Relaxed structures: Fd-3m C(110) on F-43m BN(100)

3 cells of C(110) on 4 of BN(100), with [001] along [001]; the film is strained by +1.5% and −4.3% in the plane and +0.0% along its normal. The learned potential PET-MAD placed the film on the substrate, for up to three pairs of terminations. DFT then relaxed up to 6 Å on each side of the interface, with the rest of the substrate held and the rest of the film rigid, and the same atoms of each slab alone.

The interface (B32C66H6N32), relaxed in r2SCAN+rVV10:
136
Lattice="2.5531 2.5531 0 -5.1061 5.1061 0 0 0 43.2" pbc="T T F"
N -0.002 3.834 7.257
N -2.555 6.387 7.257
B -0.996 3.83 8.211
B 0.99 3.831 8.211
B -3.549 6.383 8.211
B -1.563 6.384 8.211
N -1.277 2.553 9.036
N 1.275 2.553 9.036
N -3.83 5.106 9.036
N -1.278 5.106 9.036
B 0 0.021 9.96
B 0 2.533 9.96
B -2.553 2.574 9.96
B -2.553 5.086 9.96
N -0.001 3.83 10.841
N -2.554 6.383 10.841
N -0.001 1.276 10.851
N -2.554 3.829 10.851
B -1.276 1.276 11.75
B 1.276 1.276 11.75
B -3.83 3.83 11.75
B -1.277 3.83 11.75
N -1.277 2.553 12.653
N 1.277 2.553 12.653
N -3.83 5.106 12.653
N -1.277 5.106 12.653
B 0 0 13.555
B -2.553 2.553 13.555
B 0 2.553 13.555
B -2.553 5.106 13.555
N 0 1.276 14.458
N -2.553 3.83 14.458
N 0 3.83 14.458
N -2.553 6.383 14.458
B -1.276 1.276 15.361
B 1.276 1.276 15.361
B -3.83 3.83 15.361
B -1.277 3.83 15.361
N -1.277 2.553 16.263
N 1.277 2.553 16.263
N -3.83 5.106 16.263
N -1.277 5.106 16.263
B 0 0 17.166
B -2.553 2.553 17.166
B 0 2.553 17.166
B -2.553 5.106 17.166
N -0.009 3.836 18.04
N 0.03 1.274 18.051
N -2.579 3.839 18.077
N -2.545 6.367 18.102
B -1.254 1.277 18.879
B -1.317 3.85 18.945
B -3.794 6.364 19.01
B -1.295 6.367 19.058
N -1.287 2.557 19.742
N 1.314 2.637 19.819
N -1.283 5.032 19.966
N -3.857 5.083 19.986
B 0.004 2.535 20.44
B 0.121 4.941 20.759
B -0.062 0.241 20.985
B -2.679 4.944 20.954
N -0.035 1.617 21.448
N -2.504 3.557 21.652
C 0.227 3.723 22.365
C -2.642 5.771 22.391
C -2.968 7.195 22.421
C 0.618 2.257 22.518
C -1.224 3.994 22.624
C -1.189 5.527 22.647
C -1.537 1.872 23.727
C -3.389 5.082 23.738
C -4.891 5.29 23.707
C -0.024 1.661 23.762
C -1.739 3.357 23.862
C -3.203 3.593 23.869
C 0.616 2.295 25.023
C 0.405 3.783 25.017
C -2.783 5.714 25.02
C -2.987 7.2 25.005
C -1.077 4 25.065
C -1.3 5.5 25.07
C -0.016 1.665 26.293
C -1.506 1.876 26.293
C -1.718 3.367 26.293
C -3.208 3.578 26.293
C -3.42 5.069 26.293
C -4.91 5.28 26.293
C 0.621 2.302 27.551
C 0.41 3.793 27.551
C -1.081 4.004 27.551
C -1.292 5.495 27.551
C -2.783 5.706 27.551
C -2.994 7.197 27.551
C -0.016 1.665 28.809
C -1.506 1.876 28.809
C -1.718 3.367 28.809
C -3.208 3.578 28.809
C -3.42 5.069 28.809
C -4.91 5.28 28.809
C 0.621 2.302 30.067
C 0.41 3.793 30.067
C -1.081 4.004 30.067
C -1.292 5.495 30.067
C -2.783 5.706 30.067
C -2.994 7.197 30.067
C -0.016 1.665 31.326
C -1.506 1.876 31.326
C -1.718 3.367 31.326
C -3.208 3.578 31.326
C -3.42 5.069 31.326
C -4.91 5.28 31.326
C 0.621 2.302 32.579
C 0.41 3.793 32.579
C -1.081 4.004 32.579
C -1.292 5.495 32.579
C -2.783 5.706 32.579
C -2.994 7.197 32.579
C -0.017 1.664 33.834
C -1.504 1.879 33.833
C -1.719 3.366 33.834
C -3.206 3.58 33.833
C -3.421 5.068 33.834
C -4.908 5.283 33.833
C 0.634 2.315 35.058
C 0.399 3.782 35.058
C -1.068 4.017 35.058
C -1.303 5.484 35.058
C -2.77 5.719 35.058
C -3.005 7.186 35.058
H 0.217 1.896 35.976
H -1.486 3.598 35.976
H 0.819 4.202 35.974
H -3.188 5.3 35.976
H -0.883 5.904 35.974
H -2.585 7.606 35.974

The strained slab of Fd-3m C(110) alone (C66H6), relaxed in r2SCAN+rVV10:
72
Lattice="2.5531 2.5531 0 -5.1061 5.1061 0 0 0 26.88" pbc="T T F"
C 0.696 2.38 6.802
C 0.342 3.728 6.795
C -1.004 4.085 6.802
C -1.358 5.431 6.791
C -2.704 5.786 6.8
C -3.063 7.131 6.794
C -1.479 1.909 7.85
C -1.74 3.353 7.849
C -3.183 3.611 7.847
C -3.438 5.055 7.848
C -4.881 5.308 7.848
C -0.035 1.646 7.851
C 0.63 2.312 9.144
C 0.412 3.8 9.141
C -1.075 4.014 9.142
C -1.288 5.502 9.139
C -2.776 5.715 9.142
C -2.989 7.203 9.139
C -0.011 1.672 10.391
C -1.501 1.883 10.391
C -1.713 3.374 10.391
C -3.204 3.585 10.391
C -3.415 5.076 10.391
C -4.905 5.287 10.391
C 0.626 2.309 11.649
C 0.415 3.8 11.649
C -1.076 4.011 11.649
C -1.287 5.502 11.649
C -2.778 5.713 11.649
C -2.989 7.204 11.649
C -0.011 1.672 12.908
C -1.501 1.883 12.907
C -1.713 3.374 12.908
C -3.204 3.585 12.907
C -3.415 5.076 12.908
C -4.905 5.287 12.907
C 0.626 2.309 14.166
C 0.415 3.8 14.166
C -1.076 4.011 14.166
C -1.287 5.502 14.166
C -2.778 5.713 14.166
C -2.989 7.204 14.166
C -0.011 1.672 15.424
C -1.501 1.883 15.424
C -1.713 3.374 15.424
C -3.204 3.585 15.424
C -3.415 5.076 15.424
C -4.905 5.287 15.424
C 0.626 2.309 16.677
C 0.415 3.8 16.677
C -1.076 4.011 16.677
C -1.287 5.502 16.677
C -2.778 5.713 16.677
C -2.989 7.204 16.677
C -0.012 1.671 17.932
C -1.499 1.885 17.932
C -1.714 3.373 17.932
C -3.201 3.587 17.932
C -3.416 5.075 17.932
C -4.903 5.29 17.932
C 0.639 2.322 19.156
C 0.404 3.789 19.156
C -1.063 4.024 19.156
C -1.298 5.491 19.156
C -2.765 5.726 19.156
C -3 7.193 19.156
H 0.221 1.903 20.074
H -1.481 3.605 20.074
H 0.824 4.209 20.072
H -3.183 5.307 20.074
H -0.878 5.911 20.072
H -2.58 7.613 20.072
